Relaxed structures: Pm-3m YAg(110) on P-3m1 HfS2(0001)

6 cells of YAg(110) on 10 of HfS2(0001), with [1-11] along [1-100]; the film is strained by +2.6% and +0.5% in the plane and −1.3% along its normal. The learned potential PET-MAD placed the film on the substrate, for up to three pairs of terminations. DFT then relaxed up to 6 Å on each side of the interface, with the rest of the substrate held and the rest of the film rigid, and the same atoms of each slab alone.

The strained slab of Pm-3m YAg(110) alone (30 Ag and 30 Y atoms), relaxed in r2SCAN+rVV10:
60
Lattice="0 6.287 0 -18.1491 0 0 0 0 23.04" pbc="T T F"
Y -13.296 1.167 6.483
Y -4.222 1.167 6.483
Y -16.321 3.263 6.483
Y -7.247 3.263 6.483
Y -10.272 5.358 6.483
Y -1.197 5.358 6.483
Ag -16.322 0.119 6.698
Ag -7.247 0.119 6.698
Ag -10.272 2.215 6.698
Ag -1.197 2.215 6.698
Ag -13.297 4.31 6.698
Ag -4.222 4.31 6.698
Ag -11.785 0.118 8.934
Ag -2.711 0.118 8.934
Ag -14.81 2.214 8.934
Ag -5.735 2.214 8.934
Ag -17.835 4.309 8.934
Ag -8.76 4.309 8.934
Y -17.833 1.165 9.039
Y -8.759 1.165 9.039
Y -11.784 3.261 9.039
Y -2.709 3.261 9.039
Y -14.809 5.357 9.039
Y -5.734 5.357 9.039
Ag -16.322 0.118 11.517
Ag -7.247 0.118 11.517
Y -13.297 1.166 11.517
Y -4.222 1.166 11.517
Ag -10.272 2.214 11.517
Ag -1.198 2.214 11.517
Y -16.322 3.262 11.517
Y -7.247 3.262 11.517
Ag -13.297 4.31 11.517
Ag -4.222 4.31 11.517
Y -10.272 5.357 11.517
Y -1.198 5.357 11.517
Y -17.834 1.161 14.014
Y -8.759 1.161 14.014
Y -11.784 3.257 14.014
Y -2.71 3.257 14.014
Y -14.809 5.353 14.014
Y -5.734 5.353 14.014
Ag -11.787 0.117 14.12
Ag -2.713 0.117 14.12
Ag -14.812 2.213 14.12
Ag -5.738 2.213 14.12
Ag -17.837 4.309 14.12
Ag -8.762 4.309 14.12
Ag -16.323 0.12 16.355
Ag -7.249 0.12 16.355
Ag -10.274 2.216 16.355
Ag -1.199 2.216 16.355
Ag -13.299 4.311 16.355
Ag -4.224 4.311 16.355
Y -13.296 1.168 16.537
Y -4.222 1.168 16.537
Y -16.321 3.264 16.537
Y -7.246 3.264 16.537
Y -10.271 5.36 16.537
Y -1.197 5.36 16.537
